Relaxed surfaces of InAl4Bi2Sb3 (C2)

Miller indices refer to the conventional cell with roughly a = 13.9 Å, b = 6.2 Å, c = 9.8 Å, beta = 135.0°. A slab's termination, or an adsorbate's site, needn't be the most stable one. Unless it was free, the lattice is the bulk crystal's, which may come from another functional.

A (30-2) slab (20 Al, 10 Bi, 5 In and 15 Sb atoms), relaxed in r2SCAN+rVV10:
50
Lattice="6.2991 0 0 0 22.273 0 0 0 23.514" pbc="T T F"
Bi 4.691 4.495 6.866
Bi 4.8 13.354 7.015
Sb 4.848 17.691 7.04
Sb 4.907 0.144 7.084
Sb 4.796 8.907 7.163
Al 3.494 2.244 7.84
In 3.546 20.067 7.811
Al 3.487 6.728 7.87
Al 3.517 11.109 7.905
Al 3.492 15.577 7.878
In 6.15 4.461 9.411
Al 6.113 13.46 9.445
Al 6.12 17.741 9.398
Al 6.084 0.079 9.487
Al 6.104 8.86 9.497
Bi 1.318 11.155 9.457
Sb 1.434 15.598 9.545
Sb 1.492 2.151 9.56
Sb 1.48 6.774 9.573
Bi 1.296 20.057 9.585
Sb 4.691 13.493 11.728
Al 2.99 15.577 11.733
Bi 4.55 17.837 11.674
Al 2.998 20.109 11.74
Sb 4.595 0.013 11.757
Al 2.998 2.19 11.774
Bi 4.55 4.462 11.84
Al 2.99 6.723 11.781
Sb 4.691 8.807 11.786
In 3.093 11.15 11.757
Bi 1.296 2.243 13.929
Sb 1.48 15.525 13.941
Sb 1.434 6.702 13.969
Al 6.104 13.44 14.017
Sb 1.492 20.149 13.954
Al 6.084 22.221 14.027
Al 6.12 4.559 14.116
Al 6.113 8.84 14.069
Bi 1.318 11.145 14.057
In 6.15 17.838 14.103
Al 3.492 6.723 15.636
Al 3.517 11.191 15.609
Al 3.487 15.572 15.644
In 3.546 2.233 15.703
Al 3.494 20.056 15.674
Sb 4.796 13.392 16.351
Sb 4.907 22.156 16.43
Sb 4.848 4.608 16.474
Bi 4.8 8.945 16.499
Bi 4.691 17.805 16.648

A (101) slab (20 Al, 10 Bi, 5 In and 15 Sb atoms), relaxed in r2SCAN+rVV10:
50
Lattice="6.2991 0 0 0 22.2332 0 0 0 23.5832" pbc="T T F"
Sb 1.579 0.064 6.959
Bi 1.386 13.199 7.026
Bi 1.338 17.9 7.028
Sb 1.503 4.477 7.125
Sb 1.556 8.849 7.176
Al 2.749 2.254 7.846
In 2.829 15.564 7.835
Al 2.749 20.094 7.821
Al 2.788 11.055 7.944
Al 2.787 6.64 7.956
Al 0.157 4.504 9.434
Al 0.11 8.925 9.425
Sb 4.933 6.697 9.48
Al 0.156 13.3 9.508
Al 0.19 17.741 9.541
In 0.245 22.23 9.485
Bi 4.812 2.313 9.584
Sb 4.868 11.119 9.572
Bi 4.803 19.919 9.575
Sb 4.967 15.535 9.66
Al 3.269 11.143 11.73
Sb 1.76 13.358 11.684
Al 3.267 15.58 11.737
Bi 1.557 4.347 11.807
In 3.288 6.667 11.792
Bi 1.557 8.987 11.777
Sb 1.697 17.784 11.792
Al 3.267 19.987 11.846
Al 3.269 2.192 11.853
Sb 1.76 22.21 11.9
Sb 4.967 20.033 13.923
Sb 4.868 2.215 14.012
Bi 4.812 11.022 13.999
Bi 4.803 15.649 14.008
Al 0.19 17.827 14.042
Al 0.156 0.034 14.075
Sb 4.933 6.637 14.103
Al 0.157 8.831 14.149
In 0.245 13.338 14.098
Al 0.11 4.41 14.158
Al 2.788 2.28 15.64
Al 2.787 6.695 15.628
Al 2.749 11.081 15.738
In 2.829 20.003 15.748
Al 2.749 15.474 15.762
Sb 1.556 4.486 16.407
Sb 1.503 8.858 16.459
Bi 1.386 0.135 16.557
Sb 1.579 13.271 16.624
Bi 1.338 17.668 16.555

A (22-3) slab (20 Al, 10 Bi, 5 In and 15 Sb atoms), relaxed in r2SCAN+rVV10 with the first 10 atoms held:
50
Lattice="7.7028 0 0 2.5531 18.1852 0 0 0 23.5882" pbc="T T F"
Al 7.692 0.045 11.739
Al 7.693 10.924 11.727
Bi 5.081 17.218 11.684
Sb 7.691 2.721 11.79
Al 5.145 3.569 11.801
Bi 5.228 6.304 11.766
In 2.526 7.305 11.836
Sb 2.537 10.127 11.783
Al 5.121 14.484 11.833
Sb 7.634 13.589 11.904
Bi 7.841 13.692 6.89
Bi 8.022 2.793 7.011
Sb 5.241 6.621 7.076
Sb 5.279 17.356 7.112
Sb 2.668 10.111 7.192
Al 5.552 14.814 7.836
Al 0.425 0.224 7.898
In 5.501 3.927 7.859
Al 2.929 7.582 7.902
Al 8.03 11.155 7.887
Al 6.337 7.296 9.425
Al 6.374 18.174 9.421
Al 1.238 3.508 9.526
Bi 1.181 6.268 9.478
Al 3.812 10.821 9.507
In 8.863 14.527 9.512
Sb 6.372 9.98 9.576
Bi 3.894 13.56 9.569
Sb 8.924 17.365 9.565
Sb 3.775 2.656 9.68
Bi 6.325 9.91 13.885
Sb 3.788 2.805 13.99
Al 1.221 3.607 14.043
Sb 3.797 13.604 14.014
Bi 9.017 17.2 13.962
Sb 1.19 6.29 14.119
Al 6.371 7.173 14.135
Al 3.769 10.906 14.054
Al 8.944 14.459 14.102
In 6.294 18.162 14.156
Al 5.507 3.917 15.649
Al 0.403 0.224 15.733
Al 2.96 7.477 15.666
Al 5.445 14.849 15.684
In 8.063 11.206 15.758
Bi 7.876 2.84 16.493
Sb 5.256 6.424 16.451
Bi 2.888 10.063 16.54
Sb 7.802 13.915 16.466
Sb 5.177 17.304 16.638

A (42-1) slab (20 Al, 10 Bi, 5 In and 15 Sb atoms), relaxed in r2SCAN+rVV10 with the first 10 atoms held:
50
Lattice="7.7166 0 0 2.5731 18.1636 0 0 0 23.566" pbc="T T F"
Bi 7.652 2.705 11.681
Al 2.606 7.3 11.747
Al 5.077 3.627 11.772
Sb 2.571 9.983 11.785
Al 7.779 10.916 11.761
Sb 7.843 13.584 11.793
In 5.17 14.487 11.831
Bi 5.131 17.367 11.76
Al 10.22 18.138 11.801
Sb 5.077 6.294 11.885
Bi 5.21 6.456 6.894
Bi 7.864 2.989 6.983
Sb 7.903 13.746 7.138
Sb 5.448 17.317 7.103
Sb 2.68 10.073 7.154
In 0.402 0.253 7.863
Al 5.454 3.928 7.871
Al 2.901 7.531 7.869
Al 8.122 11.216 7.888
Al 5.6 14.795 7.89
Al 3.857 0.005 9.446
Al 1.288 3.608 9.43
In 6.371 7.15 9.498
Al 3.732 10.843 9.498
Bi 3.764 13.586 9.461
Al 8.902 14.527 9.498
Sb 3.823 2.705 9.572
Sb 1.355 6.287 9.602
Bi 6.365 10.047 9.557
Sb 8.915 17.196 9.663
Bi 6.349 9.939 13.902
Sb 3.938 2.641 13.99
Bi 1.244 6.433 13.987
Sb 8.949 17.219 13.974
In 1.257 3.543 14.141
Al 6.32 7.197 14.1
Al 3.768 10.854 14.07
Sb 3.749 13.545 14.099
Al 8.966 14.526 14.064
Al 6.416 18.13 14.082
Al 0.297 0.276 15.657
Al 5.549 3.866 15.681
Al 3.038 7.531 15.69
Al 5.461 14.811 15.652
In 8.142 11.154 15.778
Sb 5.311 6.397 16.449
Sb 2.914 10.046 16.482
Bi 7.876 13.92 16.539
Bi 5.256 17.403 16.486
Sb 7.758 2.735 16.595

A (110) slab (24 Al, 12 Bi, 6 In and 18 Sb atoms), relaxed in r2SCAN+rVV10 with the first 30 atoms held:
60
Lattice="7.7166 0 0 -2.5725 15.1893 0 0 0 30.6138" pbc="T T F"
Al 1.353 2.827 11.454
Al 0.067 10.422 11.454
Bi 6.494 3.735 11.637
Bi 5.208 11.33 11.637
Al 6.501 6.311 12.553
Al 5.214 13.905 12.553
Bi 3.873 7.06 12.739
Bi 2.587 14.654 12.739
In 5.12 2.198 13.651
In 3.834 9.793 13.651
Sb 2.446 3.072 13.879
Sb 1.16 10.667 13.879
Al 2.511 5.632 14.63
Al 1.225 13.227 14.63
Sb 0.002 6.518 14.927
Sb -1.284 14.112 14.927
Al 1.253 1.5 15.676
Al -0.033 9.094 15.676
Sb 6.499 2.421 16.103
Sb 5.213 10.015 16.103
Al 6.499 5.004 16.777
Al 5.213 12.599 16.777
Bi 3.923 5.912 16.96
Bi 2.637 13.507 16.96
Al 5.216 0.893 17.875
Al 3.93 8.487 17.875
Bi 2.588 1.642 18.061
Bi 1.302 9.237 18.061
In 2.549 4.375 18.973
In 1.263 11.97 18.973
Bi 4.853 12.508 7.068
Sb 4.808 0.903 8.304
Sb 3.488 8.398 8.287
Al -0.811 11.274 8.281
In 4.696 14.832 8.729
In 6.178 8.722 8.816
Al 3.765 10.945 9.16
Sb 2.343 4.297 9.433
Sb 1.323 11.993 9.677
Al 4.614 3.074 9.781
Al 2.645 6.834 10.28
Al 1.283 14.598 10.299
Sb 1.36 0.245 10.8
Sb 0.166 7.79 10.845
Sb -1.387 12.894 19.122
Sb -0.13 5.281 19.219
Al 1.297 0.184 20.057
Al 0.005 7.831 20.058
Sb 6.409 1.145 20.307
Sb 5.208 8.771 20.261
Al 5.879 3.774 20.552
Al 5.365 11.362 21.031
Sb 2.851 12.178 21.378
Al 3.498 7.177 21.516
Al 2.107 14.686 21.522
Sb 3.635 4.52 21.66
Al 0.984 10.684 22.427
Bi 1.109 7.954 22.602
Bi -0.302 15.1 22.658
Bi -1.075 12.19 23.353
